Relaxed point defects in TeTlScO6 (P321)

Each is one defect in a periodic cell, named by the atoms that it adds and removes. Nearby atoms may have rearranged, and its site needn't be the most stable one. Unless it was free, the lattice is the bulk crystal's, which may come from another functional.

Sc in place of one O atom (O53Sc10Te9Tl9, charge +5), loosely relaxed in r2SCAN:
81
Lattice="8.9277 0 -4.952 -4.4639 7.7316 -4.952 4.4639 7.7316 4.952" pbc="T T T"
Sc 5.461 9.906 -7.787
Sc 1.961 7.677 -7.617
Sc 5.755 5.525 -7.428
O 4.341 4.248 -6.452
O 0.306 6.69 -6.51
O 1.459 9.411 -6.465
O 7.393 4.648 -6.373
O 7.235 9.604 -6.341
O 5.528 11.896 -6.341
O 3.126 6.89 -6.123
O 5.872 7.081 -6.031
O 4.367 9.385 -5.974
Tl -1.002 7.645 -5.052
Tl 7.177 2.959 -5.017
Tl 2.668 4.845 -4.98
Te 4.394 7.681 -4.99
Tl 7.804 7.691 -4.959
Sc 5.832 10.455 -4.94
Tl 7.517 12.802 -4.892
Tl 2.365 10.305 -4.735
O -2.865 8.466 -4.036
O 4.36 6.12 -3.946
O 3.069 8.45 -3.853
O 5.772 8.588 -3.901
O 8.854 14.124 -3.79
O 7.939 1.123 -3.735
O 9.977 11.418 -3.654
O 3.03 3.186 -3.568
O 8.82 3.736 -3.579
O -1.412 5.975 -3.559
O 7.284 10.864 -3.589
O 4.402 11.112 -3.571
O 5.896 13.555 -3.594
O 5.798 3.66 -3.462
O 1.358 6.029 -3.532
O 9.089 8.744 -3.535
O 0.189 8.794 -3.535
O 1.025 11.364 -3.539
O 7.427 5.973 -3.237
Te 9.068 5.317 -2.593
Sc 1.342 2.305 -2.525
Te 4.522 2.556 -2.547
Te -0.022 5.165 -2.502
Sc 5.509 5.587 -2.457
Te -0.215 10.328 -2.456
Te 8.849 10.359 -2.507
Te 4.453 12.802 -2.537
Sc 1.302 13.221 -2.516
Sc 10.795 7.858 -2.44
Sc 1.803 7.78 -2.346
Sc 5.693 9.767 -2.096
O 3.146 1.701 -1.535
O 10.309 9.629 -1.512
O -0.138 11.997 -1.465
O 2.939 12.299 -1.484
O 4.586 4.093 -1.35
O 1.221 4.158 -1.435
O 0.229 6.738 -1.377
O 7.561 9.527 -1.365
O 1.159 9.564 -1.362
O 5.618 11.76 -1.413
O 9.222 6.71 -1.341
O -0.081 1.673 -1.165
O 3.216 6.733 -1.187
O 5.833 7.232 -1.197
O 4.035 9.234 -1.154
O 1.363 14.746 -1.187
O 11.992 7.066 -0.968
Te 0.091 0.135 -0.085
Tl 2.838 4.78 -0.078
Te 4.375 7.719 0.009
Tl 2.693 10.682 0.037
Tl 7.773 7.75 0.068
O 5.792 8.556 0.986
O 4.394 6.158 1.064
O 3.053 8.571 1.07
O 7.549 5.842 1.277
O 1.455 6.089 1.334
O 9.336 8.768 1.251
O 2.771 3.185 1.415
O 4.442 11.301 1.378

Sc in place of one O atom (O53Sc10Te9Tl9, charge +2, atomic moments summing to 0.8 μB), loosely relaxed in r2SCAN:
81
Lattice="8.9277 0 -4.952 -4.4639 7.7316 -4.952 4.4639 7.7316 4.952" pbc="T T T"
Sc 5.754 5.546 -7.508
Sc 1.927 7.665 -7.456
Sc 5.778 9.701 -7.491
O 4.462 4.25 -6.425
O 7.414 4.619 -6.358
O 1.383 9.396 -6.407
O 7.557 9.478 -6.398
O 0.347 6.733 -6.164
O 5.912 7.133 -6.14
O 3.204 6.921 -6.027
O 4.464 9.393 -5.938
Tl 7.278 12.424 -5.167
Tl 7.223 2.862 -5.033
Tl 7.86 7.694 -4.969
Tl 2.89 4.831 -4.908
Tl -1.135 7.746 -4.945
Te 4.546 7.723 -4.938
Tl 2.603 10.392 -4.92
O 7.624 0.83 -3.874
O 4.513 6.114 -3.899
O -3.065 8.278 -3.874
O 8.763 13.846 -3.926
O 5.962 8.37 -3.824
O 3.249 8.556 -3.789
O 9.021 3.338 -3.659
O 3 3.038 -3.605
O 7.593 5.788 -3.567
O 0.309 8.765 -3.617
O 9.153 8.758 -3.562
O 7.383 10.875 -3.568
O 1.204 11.339 -3.59
O 4.758 0.941 -3.539
O 5.756 3.546 -3.524
O 1.439 5.9 -3.511
O -1.361 5.957 -3.548
O 4.415 11.4 -3.496
O -1.565 10.922 -3.441
O 5.751 13.63 -3.415
O 3.149 13.72 -3.407
Te 9.083 4.999 -2.739
Te 4.487 2.531 -2.501
Te 0 5.127 -2.476
Sc 1.881 7.688 -2.476
Sc 10.723 7.758 -2.497
Sc 5.708 9.981 -2.544
Te 0.018 10.291 -2.497
Te 8.902 10.381 -2.544
Sc 1.29 13.233 -2.501
Sc 1.29 2.237 -2.445
Sc 5.836 5.445 -2.425
Te 4.468 12.875 -2.145
O 1.421 9.479 -1.462
O 10.255 9.542 -1.46
O 7.471 9.653 -1.474
O 3.089 1.767 -1.415
O 1.234 4.114 -1.393
O 4.499 4.135 -1.449
O 0.275 6.728 -1.435
O 0.125 11.872 -1.426
O 9.117 6.837 -1.256
O 5.701 11.789 -1.255
O 2.908 12.316 -1.277
O 7.42 4.483 -1.22
O 3.209 6.82 -1.172
O 12.05 6.893 -1.21
O -0.082 1.548 -1.096
O 5.934 7.003 -1.051
O 4.412 9.277 -1.09
O 1.391 14.739 -1.134
Tl 2.859 4.781 -0.067
Sc 8.8 5.335 0.009
Te 4.457 7.69 -0.025
Tl 7.707 8.148 -0.005
Tl 2.773 10.538 0.044
O 4.383 6.108 1.051
O 5.808 8.416 1.14
O 3.101 8.521 1.051
O 1.401 6.049 1.222
O 1.222 11.364 1.355
O 4.441 11.235 1.451
Te 4.414 7.668 4.886

Sc in place of one O atom (O53Sc10Te9Tl9, charge +4, atomic moments summing to 0.8 μB), loosely relaxed in r2SCAN:
81
Lattice="8.9277 0 -4.952 -4.4639 7.7316 -4.952 4.4639 7.7316 4.952" pbc="T T T"
Sc 5.512 9.924 -7.807
Sc 1.936 7.715 -7.603
Sc 5.751 5.532 -7.445
O 0.293 6.711 -6.504
O 4.369 4.249 -6.43
O 7.398 4.657 -6.377
O 1.45 9.46 -6.447
O 7.3 9.555 -6.339
O 5.703 11.863 -6.327
O 3.135 6.904 -6.146
O 5.852 7.055 -6.009
O 4.422 9.401 -6.007
Tl -1.016 7.657 -5.05
Tl 7.183 2.956 -5.011
Tl 2.687 4.847 -4.988
Te 4.383 7.712 -4.999
Tl 7.434 12.831 -4.982
Tl 7.828 7.596 -4.942
Sc 5.93 10.404 -4.947
Tl 2.477 10.446 -4.819
O -2.882 8.412 -4.005
O 4.282 6.175 -3.909
O 3.044 8.519 -3.91
O 5.746 8.59 -3.884
O 8.868 14.051 -3.861
O 7.906 1.061 -3.755
O 4.85 1.068 -3.662
O 3.013 3.185 -3.577
O 8.831 3.681 -3.599
O -1.41 5.971 -3.568
O 1.353 6.014 -3.564
O 7.317 10.887 -3.568
O 4.466 11.144 -3.592
O 10.023 11.406 -3.624
O 5.889 13.598 -3.576
O 5.782 3.683 -3.461
O 10.224 6.013 -3.508
O 0.184 8.753 -3.522
O 9.083 8.763 -3.544
O 1.069 11.345 -3.539
O 7.372 6.041 -3.355
Sc 1.338 2.301 -2.521
Te 4.504 2.597 -2.526
Te -0.023 5.161 -2.514
Sc 5.505 5.609 -2.48
Sc 10.715 7.801 -2.467
Te -0.17 10.303 -2.467
Te 8.869 10.361 -2.498
Te 4.456 12.823 -2.534
Sc 1.306 13.205 -2.514
Te 8.885 5.236 -2.44
Sc 1.817 7.771 -2.405
Sc 5.694 9.806 -2.11
O 3.135 1.721 -1.519
O 1.229 4.162 -1.452
O 10.31 9.606 -1.489
O -0.097 11.959 -1.466
O 2.953 12.282 -1.488
O 4.528 4.144 -1.359
O 0.259 6.728 -1.406
O 1.21 9.54 -1.379
O 7.55 9.547 -1.366
O 5.624 11.786 -1.41
O 9.18 6.772 -1.293
O 3.174 6.761 -1.151
O 5.819 7.183 -1.162
O 1.373 14.751 -1.209
O -0.035 1.682 -1.126
O 4.076 9.244 -1.125
O 12.004 7.082 -1.035
Te 0.086 0.107 -0.093
Tl 2.743 4.831 -0.014
Te 4.373 7.713 0.026
Tl 2.69 10.661 0.036
Tl 7.775 7.771 0.076
O 5.799 8.532 1.01
O 4.365 6.148 1.088
O 3.045 8.552 1.087
O 7.548 5.83 1.274
O 2.823 3.142 1.385
O 4.435 11.287 1.381

Sc in place of one Te atom (O54Sc10Te8Tl9, charge -3), loosely relaxed in r2SCAN:
81
Lattice="8.9277 0 -4.952 -4.4639 7.7316 -4.952 4.4639 7.7316 4.952" pbc="T T T"
Sc 5.764 5.536 -7.455
Sc 1.838 7.763 -7.405
Sc 5.725 10.039 -7.42
O 4.489 4.236 -6.39
O 7.417 4.62 -6.365
O 7.578 9.378 -6.396
O 1.325 9.528 -6.364
O 0.256 6.737 -6.295
O 5.746 11.713 -6.264
O 4.265 9.247 -6.145
O 3.096 6.861 -6.028
O 5.802 7.003 -6.038
Te 4.422 7.762 -4.964
Tl 2.819 10.711 -5
Tl 7.17 12.548 -4.999
Tl 7.318 2.925 -4.894
Tl 2.842 4.841 -4.936
Tl 7.801 7.662 -4.894
Tl -1.15 7.771 -4.937
O 7.521 0.742 -3.937
O 5.809 8.578 -3.938
O 3.107 8.663 -3.893
O 8.8 13.821 -3.893
O 4.31 6.247 -3.8
O -3.103 8.34 -3.799
O 2.915 3.125 -3.576
O 8.943 3.387 -3.593
O 5.621 3.606 -3.573
O 7.39 6.024 -3.592
O 0.3 8.693 -3.576
O 9.243 8.792 -3.575
O -1.47 10.794 -3.573
O 4.692 1.01 -3.517
O 1.403 5.931 -3.522
O -1.374 5.98 -3.521
O 7.457 10.896 -3.516
O 1.244 11.289 -3.517
O 4.47 11.281 -3.458
O 5.848 13.694 -3.458
Sc 1.25 2.223 -2.504
Te 4.411 2.599 -2.48
Te 0.001 5.154 -2.456
Sc 8.928 5.152 -2.466
Sc 5.835 5.484 -2.468
Sc 1.913 7.701 -2.504
Sc 10.759 7.669 -2.468
Sc 5.803 9.989 -2.454
Te 0.007 10.252 -2.481
Te 8.974 10.342 -2.481
Sc 1.286 13.172 -2.454
Te 4.464 12.886 -2.407
O 3.014 1.768 -1.438
O 1.217 4.111 -1.414
O 4.334 4.211 -1.444
O 0.294 6.728 -1.412
O 1.425 9.457 -1.439
O 7.589 9.55 -1.413
O 10.408 9.605 -1.443
O 0.012 11.847 -1.413
O 7.273 4.629 -1.314
O 9.297 6.851 -1.318
O 5.706 11.872 -1.344
O 2.965 12.316 -1.343
O 12.174 6.802 -1.192
O 5.876 7.143 -1.193
O -0.039 1.522 -1.086
O 3.164 6.936 -1.085
O 4.395 9.349 -1.075
O 1.435 14.713 -1.076
Te 4.512 7.749 -0.012
Tl 7.866 7.666 -0.047
Tl 2.772 10.58 0.015
Te -0.009 15.411 -0.011
Tl 2.736 4.873 0.058
O 4.525 6.141 1.014
O 5.95 8.44 1.059
O 3.256 8.605 1.152
O 1.528 6.048 1.364
O 4.435 11.282 1.429
O 1.249 11.375 1.376
O 7.535 5.949 1.495

Sc in place of one Te atom (O54Sc10Te8Tl9, charge -2, atomic moments summing to 0.8 μB), loosely relaxed in r2SCAN:
81
Lattice="8.9277 0 -4.952 -4.4639 7.7316 -4.952 4.4639 7.7316 4.952" pbc="T T T"
Sc 5.762 5.527 -7.448
Sc 1.845 7.755 -7.408
Sc 5.733 10.013 -7.427
O 4.482 4.224 -6.386
O 7.569 9.4 -6.396
O 1.34 9.525 -6.37
O 7.417 4.618 -6.349
O 0.257 6.734 -6.315
O 5.744 11.723 -6.266
O 4.281 9.258 -6.133
O 3.107 6.862 -6.031
O 5.813 7.002 -6.03
Te 4.427 7.76 -4.96
Tl 2.804 10.684 -4.984
Tl 7.201 12.544 -4.983
Te 8.918 15.416 -4.959
Tl 7.299 2.909 -4.908
Tl 2.826 4.842 -4.939
Tl 7.799 7.688 -4.909
Tl -1.143 7.756 -4.94
O 7.53 0.756 -3.927
O 5.818 8.564 -3.93
O 3.112 8.652 -3.885
O 8.805 13.83 -3.885
O 4.312 6.239 -3.803
O -3.097 8.344 -3.803
O 2.926 3.127 -3.573
O 8.94 3.39 -3.588
O 5.641 3.61 -3.566
O 7.396 6.029 -3.582
O 0.293 8.698 -3.573
O 9.235 8.773 -3.568
O -1.481 10.807 -3.571
O 4.705 1.011 -3.526
O 1.401 5.934 -3.513
O -1.377 5.976 -3.511
O 7.452 10.885 -3.523
O 1.238 11.297 -3.527
O 4.473 11.28 -3.483
O 5.846 13.696 -3.486
Sc 1.258 2.227 -2.495
Te 4.422 2.597 -2.482
Sc 8.934 5.152 -2.493
Sc 5.804 5.494 -2.474
Sc 1.905 7.707 -2.496
Sc 10.783 7.689 -2.477
Sc 5.794 9.986 -2.456
Te 0.004 10.26 -2.484
Te 8.967 10.335 -2.481
Sc 1.287 13.181 -2.457
Te 0 5.154 -2.446
Te 4.464 12.884 -2.429
O 3.028 1.767 -1.437
O 1.219 4.113 -1.397
O 4.356 4.208 -1.444
O 0.292 6.728 -1.396
O 1.418 9.469 -1.436
O 7.581 9.537 -1.419
O 10.394 9.585 -1.444
O 0.007 11.86 -1.421
O 5.704 11.871 -1.363
O 2.966 12.319 -1.362
O 7.285 4.632 -1.314
O 9.287 6.845 -1.319
O 12.152 6.809 -1.175
O 5.879 7.126 -1.179
O -0.045 1.53 -1.08
O 3.159 6.927 -1.08
O 4.391 9.341 -1.078
O 1.426 14.718 -1.078
Tl 2.758 4.865 0.045
Te 4.506 7.748 -0.008
Tl 7.85 7.696 -0.027
Tl 2.78 10.594 0.012
O 4.508 6.142 1.022
O 5.937 8.441 1.069
O 3.248 8.61 1.149
O 1.529 6.046 1.37
O 4.439 11.282 1.439
O 1.246 11.365 1.38
O 7.534 5.946 1.467

Tl in place of one O atom (O53Sc9Te9Tl10, charge +1), loosely relaxed in r2SCAN:
81
Lattice="8.9277 0 -4.952 -4.4639 7.7316 -4.952 4.4639 7.7316 4.952" pbc="T T T"
Sc 5.548 9.787 -7.823
Sc 1.915 7.721 -7.522
Sc 5.825 5.506 -7.342
O 1.354 9.434 -6.427
O 7.402 9.417 -6.427
O 4.508 4.208 -6.301
O 7.453 4.653 -6.346
O 0.363 6.699 -6.333
O 3.197 6.909 -6.093
O 4.376 9.386 -6.098
O 5.883 7.091 -6.023
Tl 5.756 10.986 -5.213
Tl 7.229 2.931 -4.965
Tl -1.026 7.654 -5.049
Te 4.454 7.78 -4.955
Tl 2.503 10.606 -4.973
Tl 2.815 4.885 -4.932
Tl 7.855 7.681 -4.908
Tl 7.697 12.666 -4.709
O -2.881 8.427 -4.131
O 3.076 8.628 -3.937
O 5.828 8.663 -3.934
O 7.886 0.909 -3.786
O 4.403 6.243 -3.842
O 9.043 14.017 -3.842
O 8.86 3.509 -3.678
O 4.8 0.998 -3.62
O 2.96 3.136 -3.604
O 0.219 8.765 -3.585
O 1.074 11.315 -3.559
O 5.679 3.619 -3.531
O -1.385 5.988 -3.528
O 1.398 6.001 -3.55
O 9.182 8.769 -3.511
O 10.065 11.381 -3.545
O 5.89 13.617 -3.455
O 7.501 5.961 -3.445
O 4.395 11.169 -3.393
O 7.408 10.854 -3.333
Sc 1.292 2.271 -2.556
Te 4.442 2.553 -2.537
Te 0.013 5.176 -2.493
Sc 10.758 7.71 -2.458
Sc 1.854 7.783 -2.469
Te -0.125 10.277 -2.473
Sc 1.317 13.159 -2.538
Te 8.918 5.15 -2.422
Sc 5.712 5.478 -2.39
Te 8.942 10.305 -2.376
Te 4.493 12.831 -2.387
Sc 5.791 9.83 -2.19
O 3.062 1.697 -1.523
O 1.246 4.138 -1.459
O 4.402 4.124 -1.411
O 0.28 6.752 -1.419
O 9.172 6.835 -1.37
O 1.275 9.501 -1.404
O 10.406 9.547 -1.424
O 0.018 11.892 -1.428
O 2.958 12.335 -1.355
O 7.252 4.629 -1.25
O 5.799 7.25 -1.25
O 7.61 9.488 -1.268
O 5.691 11.799 -1.299
O -0.092 1.579 -1.2
O 1.383 14.715 -1.246
O 3.119 6.854 -1.122
O 4.168 9.322 -1.096
O 12.043 6.885 -1.035
Tl 2.724 4.861 -0.001
Te 4.401 7.743 -0.014
Tl 7.787 7.654 0.049
Tl 2.686 10.628 0.046
O 4.449 6.134 1.002
O 5.839 8.48 1.014
O 3.117 8.563 1.123
O 1.365 6.042 1.354
O 4.423 11.302 1.404
O 2.795 3.209 1.509
O 7.589 5.91 1.465
Te 4.53 7.76 4.805

Tl in place of one O atom (O53Sc9Te9Tl10, charge +3), loosely relaxed in r2SCAN:
81
Lattice="8.9277 0 -4.952 -4.4639 7.7316 -4.952 4.4639 7.7316 4.952" pbc="T T T"
O 4.582 6.382 -8.66
Sc 1.954 7.67 -7.583
Sc 5.651 9.762 -7.641
Sc 5.829 5.509 -7.254
O 1.395 9.408 -6.516
O 4.436 4.167 -6.383
O 0.372 6.725 -6.367
O 7.426 9.573 -6.415
O 7.45 4.604 -6.298
O 3.184 6.952 -6.104
O 5.86 7.243 -6.141
O 4.372 9.488 -5.976
Tl 5.511 11.669 -5.327
Tl 7.245 2.879 -4.964
Tl 2.778 4.891 -4.955
Tl -1.029 7.641 -5.029
Te 4.448 7.808 -4.96
Tl 7.811 7.878 -5.009
Tl 2.483 10.487 -4.995
Tl 8.016 12.537 -4.637
O -2.873 8.536 -4.144
O 4.409 6.182 -3.948
O 5.828 8.517 -3.857
O 3.081 8.576 -3.878
O 7.92 1.02 -3.748
O 7.364 6.048 -3.658
O 2.967 3.115 -3.635
O 5.705 3.601 -3.591
O 0.243 8.765 -3.588
O 1.139 11.359 -3.614
O 10.043 11.379 -3.599
O 8.959 3.606 -3.465
O -1.401 5.981 -3.473
O 1.388 5.984 -3.524
O 9.196 8.684 -3.509
O 7.41 10.785 -3.528
O 4.389 11.206 -3.456
O 5.928 13.533 -3.494
Te 8.738 5.31 -2.672
Te 4.462 2.516 -2.601
Sc 1.346 13.236 -2.579
Sc 1.309 2.258 -2.548
Te 0.01 5.166 -2.458
Sc 5.631 5.485 -2.468
Te -0.073 10.314 -2.527
Sc 10.861 7.687 -2.43
Sc 1.845 7.756 -2.435
Te 8.933 10.257 -2.44
Te 4.496 12.855 -2.392
Sc 5.744 9.887 -2.33
O 3.1 1.666 -1.562
O 4.475 4.079 -1.454
O 10.371 9.496 -1.452
O 0.039 11.952 -1.515
O 1.235 4.112 -1.417
O 7.443 4.613 -1.434
O 0.273 6.738 -1.37
O 9.176 6.673 -1.414
O 1.293 9.539 -1.42
O 7.552 9.452 -1.385
O 2.964 12.35 -1.374
O 5.686 11.797 -1.33
O -0.151 1.558 -1.225
O 3.171 6.789 -1.154
O 1.374 14.682 -1.165
O 5.841 7.022 -1.1
O 4.261 9.259 -1.108
O 12.02 6.859 -0.885
Te 0.076 0.06 -0.09
Tl 2.793 4.797 -0.049
Te 4.407 7.701 -0.004
Tl 7.765 7.693 0.022
Tl 2.754 10.633 0.02
O 4.298 6.154 1.115
O 5.814 8.413 1.078
O 3.068 8.558 1.057
O 9.291 8.699 1.25
O 7.622 5.926 1.415
O 1.362 5.952 1.412
O 4.426 11.294 1.426
O 2.849 3.205 1.459

Tl in place of one O atom (O53Sc9Te9Tl10, charge +5), loosely relaxed in r2SCAN:
81
Lattice="8.9277 0 -4.952 -4.4639 7.7316 -4.952 4.4639 7.7316 4.952" pbc="T T T"
O 4.612 6.464 -8.698
Sc 5.488 9.825 -7.862
Sc 1.979 7.675 -7.645
Sc 5.82 5.51 -7.318
O 0.385 6.714 -6.472
O 1.451 9.393 -6.5
O 4.402 4.201 -6.402
O 7.442 4.646 -6.327
O 7.232 9.645 -6.344
O 3.197 6.884 -6.185
O 4.364 9.353 -6.105
O 5.903 7.111 -6.014
Tl -0.978 7.625 -5.061
Tl 5.739 10.762 -5.065
Tl 7.212 2.956 -4.984
Tl 2.702 4.867 -4.982
Te 4.397 7.744 -5.003
Tl 7.803 7.762 -4.962
Tl 2.437 10.492 -4.946
Tl 7.872 12.691 -4.621
O -2.842 8.608 -4.277
O 4.312 6.177 -3.953
O 3.006 8.542 -3.97
O 5.746 8.611 -3.895
O 7.979 1.102 -3.803
O 3.022 3.189 -3.579
O 8.933 3.73 -3.585
O 1.082 11.34 -3.559
O 9.978 11.421 -3.643
O 5.932 13.495 -3.585
O 5.783 3.663 -3.467
O -1.385 6.021 -3.489
O 1.39 6.037 -3.513
O 9.147 8.739 -3.549
O 0.134 8.752 -3.483
O 7.319 10.876 -3.496
O 7.315 5.989 -3.353
O 4.361 11.102 -3.421
Te 4.509 2.536 -2.571
Te 8.862 5.344 -2.578
Sc 1.332 13.197 -2.552
Sc 1.334 2.293 -2.55
Te 0.018 5.189 -2.471
Te -0.163 10.336 -2.477
Te 8.915 10.302 -2.459
Te 4.49 12.828 -2.472
Sc 5.415 5.582 -2.446
Sc 1.863 7.81 -2.381
Sc 10.88 7.78 -2.405
Sc 5.716 9.8 -2.14
O 3.143 1.652 -1.58
O 10.375 9.582 -1.492
O -0.09 11.985 -1.475
O -0.216 1.535 -1.353
O 1.231 4.122 -1.426
O 9.189 6.825 -1.438
O 7.577 9.494 -1.368
O 1.179 9.56 -1.356
O 2.969 12.333 -1.416
O 4.563 4.047 -1.337
O 0.302 6.738 -1.321
O 5.638 11.768 -1.346
O 3.282 6.67 -1.241
O 4.058 9.168 -1.227
O 1.386 14.703 -1.234
O 5.88 7.107 -1.136
O 8.545 4.301 -1.03
O 11.999 6.886 -0.875
Tl 2.789 4.792 -0.045
Te 4.395 7.697 -0.019
Tl 2.726 10.657 0.031
Tl 7.797 7.716 0.061
O 5.787 8.582 0.938
O 3.002 8.529 0.974
O 4.359 6.178 1.105
O 9.353 8.757 1.227
O 7.592 5.885 1.358
O 4.435 11.322 1.4
O 2.778 3.227 1.477
O 1.456 5.973 1.484
Te 4.565 7.832 4.779

Tl in place of one O atom (O53Sc9Te9Tl10, charge -1), loosely relaxed in r2SCAN:
81
Lattice="8.9277 0 -4.952 -4.4639 7.7316 -4.952 4.4639 7.7316 4.952" pbc="T T T"
Sc 5.846 5.568 -7.582
Sc 5.722 9.967 -7.46
Sc 1.856 7.699 -7.414
O 7.494 4.575 -6.536
O 4.565 4.303 -6.364
O 0.28 6.68 -6.375
O 7.488 9.686 -6.387
O 1.258 9.414 -6.289
O 5.599 11.839 -6.273
O 5.67 7.003 -6.157
O 4.227 9.271 -6.17
O 3.031 6.84 -5.987
Tl 2.837 4.77 -4.971
Tl -1.057 7.738 -4.989
Te 4.365 7.76 -4.985
Tl 2.79 10.658 -5.003
Tl 7.264 12.501 -4.966
Tl 8.059 8.085 -4.933
Tl 7.323 2.81 -4.77
Tl 6.902 5.635 -4.544
O 5.701 8.58 -3.951
O 7.604 0.732 -3.897
O 3.029 8.609 -3.916
O 8.835 13.835 -3.878
O 4.4 6.187 -3.839
O -3.058 8.38 -3.847
O 2.917 3.061 -3.56
O 9.086 3.512 -3.62
O 1.485 5.932 -3.64
O -1.281 6.016 -3.607
O 4.749 0.975 -3.546
O 0.226 8.698 -3.489
O 7.531 10.835 -3.537
O 4.494 11.232 -3.522
O 1.261 11.304 -3.54
O 5.913 13.628 -3.501
O 5.578 3.599 -3.352
O 9.453 8.849 -3.363
Te 0.101 5.137 -2.578
Sc 1.221 2.195 -2.525
Sc 1.887 7.718 -2.482
Sc 5.828 9.942 -2.48
Te -0.021 10.341 -2.526
Te 4.491 12.833 -2.473
Sc 1.328 13.222 -2.517
Te 4.368 2.487 -2.433
Te 9.039 10.402 -2.401
Te 8.96 5.271 -2.349
Sc 10.952 7.82 -2.342
Sc 5.358 5.427 -2.072
O 2.955 1.629 -1.477
O 1.241 4.04 -1.488
O 0.011 11.945 -1.466
O 0.491 6.58 -1.441
O 1.318 9.478 -1.39
O 7.635 9.592 -1.373
O 5.72 11.812 -1.403
O 2.973 12.298 -1.421
O 4.201 4.032 -1.26
O 7.205 4.676 -1.289
O 5.971 7.215 -1.251
O 10.442 9.653 -1.293
O -0.12 1.451 -1.151
O 3.351 6.785 -1.249
O 9.425 6.83 -1.18
O 12.214 6.745 -1.149
O 4.351 9.319 -1.131
O 1.472 14.682 -1.075
Te 4.529 7.742 -0.061
Tl 7.861 7.737 -0.002
Tl 2.772 10.602 -0.039
Te 0.051 15.387 -0.018
Tl 2.574 4.868 0.054
O 4.577 6.096 0.886
O 5.917 8.421 1.052
O 3.213 8.53 1.057
O 2.956 3.113 1.337
O 4.494 11.265 1.309
O 7.582 5.933 1.419
O 1.28 11.396 1.376
O 1.639 6.033 1.583

Tl in place of one O atom (O53Sc9Te9Tl10, charge -3), loosely relaxed in r2SCAN:
81
Lattice="8.9277 0 -4.952 -4.4639 7.7316 -4.952 4.4639 7.7316 4.952" pbc="T T T"
Sc 5.831 5.626 -7.512
Sc 1.972 7.801 -7.286
Sc 5.758 9.754 -7.266
O 7.446 4.638 -6.45
O 7.557 9.498 -6.373
O 4.634 4.366 -6.34
O 0.235 6.823 -6.273
O 3.99 9.182 -6.26
O 5.667 11.696 -6.281
O 5.718 7.212 -6.214
O 1.334 9.546 -6.167
O 3.081 6.741 -5.912
Tl 7.907 7.573 -5.053
Tl 2.885 4.709 -4.951
Te 4.393 7.794 -4.978
Tl 7.316 2.998 -4.948
Tl -1.156 7.777 -4.898
Tl 2.78 10.659 -4.851
Tl 7.152 12.627 -4.941
O 5.599 8.974 -4.157
O 7.523 0.84 -3.897
O 3.033 8.561 -3.887
O 4.599 6.293 -3.821
O -3.109 8.368 -3.81
O 8.737 13.913 -3.814
O 7.536 5.375 -3.684
O 1.488 5.834 -3.616
O -1.325 5.953 -3.607
O -1.553 10.792 -3.551
O 2.975 3.067 -3.488
O 9.026 3.292 -3.478
O 5.623 3.511 -3.529
O 0.25 8.727 -3.538
O 7.493 11.027 -3.542
O 1.199 11.347 -3.502
O 4.411 11.431 -3.501
O 9.193 8.842 -3.358
O 5.776 13.79 -3.448
O 4.878 1.015 -3.333
Te 0.056 5.083 -2.565
Sc 1.26 2.176 -2.466
Te 8.969 4.942 -2.501
Sc 5.765 5.252 -2.547
Sc 1.87 7.679 -2.48
Sc 10.766 7.698 -2.542
Sc 5.73 10.22 -2.504
Te -0.038 10.308 -2.48
Te 4.447 2.533 -2.355
Te 9.024 10.491 -2.45
Te 4.383 12.99 -2.359
Sc 1.17 13.237 -2.411
Tl 7.098 7.684 -2.334
O 0.35 6.64 -1.576
O 9.243 6.56 -1.555
O 1.18 4.06 -1.403
O 4.451 4.174 -1.373
O 1.365 9.477 -1.438
O 10.414 9.622 -1.393
O 7.552 9.941 -1.363
O -0.066 11.897 -1.391
O 5.645 11.969 -1.359
O 3.017 1.767 -1.346
O 7.415 4.567 -1.347
O 2.922 12.338 -1.288
O 3.051 6.744 -1.167
O 4.454 9.338 -1.161
O -0.088 1.559 -1.055
O 12.033 6.876 -1.116
O 1.354 14.701 -0.991
Te 4.52 7.581 -0.069
Tl 2.824 10.522 -0.06
Tl 2.729 4.773 0.004
Te 13.326 7.73 0.02
Tl 7.877 7.801 0.307
O 3.058 8.444 0.916
O 4.22 6.032 1.175
O 1.359 5.828 1.352
O 5.652 8.326 1.376
O 4.473 11.196 1.375
O 1.296 11.428 1.356
O 7.406 5.931 1.583
